Relaxed surfaces of RuAl6 (Cmcm)

Miller indices refer to the conventional cell with roughly a = 7.5 Å, b = 6.5 Å, c = 8.9 Å. A slab's termination, or an adsorbate's site, needn't be the most stable one. Unless it was free, the lattice is the bulk crystal's, which may come from another functional.

A (111) slab with H added as an adsorbate (24 Al, 1 H and 4 Ru atoms), relaxed in RPBE with the first 14 atoms held:
29
Lattice="5.0097 0 0 0.6656 10.3655 0 0 0 21.9926" pbc="T T F"
Al 0.701 0.059 6.096
Al 4.246 2.638 6.133
Al 4.824 5.978 6.364
Al 2.63 7.9 6.491
Al 2.496 4.778 6.653
Ru 1.713 2.316 6.77
Al 3.109 0.303 7.33
Al 5.111 8.479 7.49
Al 0.581 3.965 8.375
Ru 1.355 6.524 8.402
Al 0.623 1.068 8.788
Al 3.115 2.674 8.751
Al 3.822 6.078 9.036
Al 2.662 8.768 9.139
Al 5.351 8.073 10.324
Al 3.54 0.378 10.472
Al 1.702 5.385 10.695
Al 4.225 3.777 10.75
Al 1.704 2.484 11.137
Ru 1.666 10.313 11.095
Al 4.229 6.185 12.13
Al 2.874 8.377 12.063
Ru 0.612 4.175 12.724
Al 5.362 8.96 12.947
Al 4.959 1.629 13.054
Al 2.483 0.527 13.219
Al 3.112 3.851 13.335
Al 1.627 6.406 13.402
H 1.204 1.005 14.333

A (111) slab with H added as an adsorbate (24 Al, 1 H and 4 Ru atoms), relaxed in RPBE with the first 14 atoms held:
29
Lattice="5.0097 0 0 0.6656 10.3655 0 0 0 21.9926" pbc="T T F"
Al 0.701 0.059 6.096
Al 4.246 2.638 6.133
Al 4.824 5.978 6.364
Al 2.63 7.9 6.491
Al 2.496 4.778 6.653
Ru 1.713 2.316 6.77
Al 3.109 0.303 7.33
Al 5.111 8.479 7.49
Al 0.581 3.965 8.375
Ru 1.355 6.524 8.402
Al 0.623 1.068 8.788
Al 3.115 2.674 8.751
Al 3.822 6.078 9.036
Al 2.662 8.768 9.139
Al 3.526 0.36 10.429
Al 5.365 8.048 10.359
Al 4.238 3.795 10.75
Al 1.726 5.392 10.702
Al 1.776 2.501 11.109
Ru 1.653 10.31 11.103
Al 2.913 8.346 11.973
Al 4.243 6.166 12.157
Al 4.841 1.634 12.753
Ru 0.563 4.12 12.828
Al 5.393 8.884 13.005
Al 2.553 0.461 13.113
Al 3.056 3.779 13.331
Al 1.649 6.417 13.362
H 4.787 4.084 14.336

A (111) slab with S added as an adsorbate (24 Al, 4 Ru and 1 S atoms), relaxed in RPBE with the first 14 atoms held:
29
Lattice="5.0097 0 0 0.6656 10.3655 0 0 0 21.9926" pbc="T T F"
Al 0.701 0.059 6.096
Al 4.246 2.638 6.133
Al 4.824 5.978 6.364
Al 2.63 7.9 6.491
Al 2.496 4.778 6.653
Ru 1.713 2.316 6.77
Al 3.109 0.303 7.33
Al 5.111 8.479 7.49
Al 0.581 3.965 8.375
Ru 1.355 6.524 8.402
Al 0.623 1.068 8.788
Al 3.115 2.674 8.751
Al 3.822 6.078 9.036
Al 2.662 8.768 9.139
Al 5.408 8.067 10.399
Al 3.58 0.379 10.531
Al 1.679 5.348 10.671
Al 4.208 3.746 10.753
Ru 1.712 10.298 11.067
Al 1.674 2.452 11.181
Al 4.171 6.139 12.052
Al 3.037 8.427 12.101
Ru 0.582 4.192 12.724
Al 4.869 1.699 13.127
Al 2.469 0.498 13.224
Al 5.553 9.218 13.176
Al 3.067 3.859 13.348
Al 1.588 6.464 13.333
S 0.83 0.319 14.857

A (111) slab with S added as an adsorbate (24 Al, 4 Ru and 1 S atoms), relaxed in RPBE with the first 14 atoms held:
29
Lattice="5.0097 0 0 0.6656 10.3655 0 0 0 21.9926" pbc="T T F"
Al 0.701 0.059 6.096
Al 4.246 2.638 6.133
Al 4.824 5.978 6.364
Al 2.63 7.9 6.491
Al 2.496 4.778 6.653
Ru 1.713 2.316 6.77
Al 3.109 0.303 7.33
Al 5.111 8.479 7.49
Al 0.581 3.965 8.375
Ru 1.355 6.524 8.402
Al 0.623 1.068 8.788
Al 3.115 2.674 8.751
Al 3.822 6.078 9.036
Al 2.662 8.768 9.139
Al 3.506 0.369 10.442
Al 5.367 8.065 10.395
Al 4.195 3.821 10.72
Al 1.679 5.437 10.717
Al 1.701 2.526 11.027
Ru 1.634 10.303 11.099
Al 4.205 6.177 12.106
Al 2.801 8.406 12.323
Ru 0.591 4.113 12.699
Al 4.843 1.692 12.811
Al 5.227 9.249 13.015
Al 2.418 0.686 13.118
Al 3.086 3.733 13.331
Al 1.693 6.147 13.509
S 1.553 8.161 14.572

A (111) slab (24 Al and 4 Ru atoms), relaxed in RPBE with the first 14 atoms held:
28
Lattice="5.0097 0 0 0.6656 10.3655 0 0 0 21.9926" pbc="T T F"
Al 0.701 0.059 6.096
Al 4.246 2.638 6.133
Al 4.824 5.978 6.364
Al 2.63 7.9 6.491
Al 2.496 4.778 6.653
Ru 1.713 2.316 6.77
Al 3.109 0.303 7.33
Al 5.111 8.479 7.49
Al 0.581 3.965 8.375
Ru 1.355 6.524 8.402
Al 0.623 1.068 8.788
Al 3.115 2.674 8.751
Al 3.822 6.078 9.036
Al 2.662 8.768 9.139
Al 5.358 8.062 10.354
Al 3.531 0.388 10.468
Al 4.239 3.789 10.742
Al 1.716 5.396 10.708
Al 1.758 2.503 11.107
Ru 1.652 10.302 11.09
Al 2.901 8.351 12.015
Al 4.249 6.166 12.176
Ru 0.628 4.143 12.726
Al 4.859 1.678 12.836
Al 5.384 8.922 12.995
Al 2.519 0.501 13.132
Al 3.106 3.823 13.361
Al 1.643 6.4 13.401
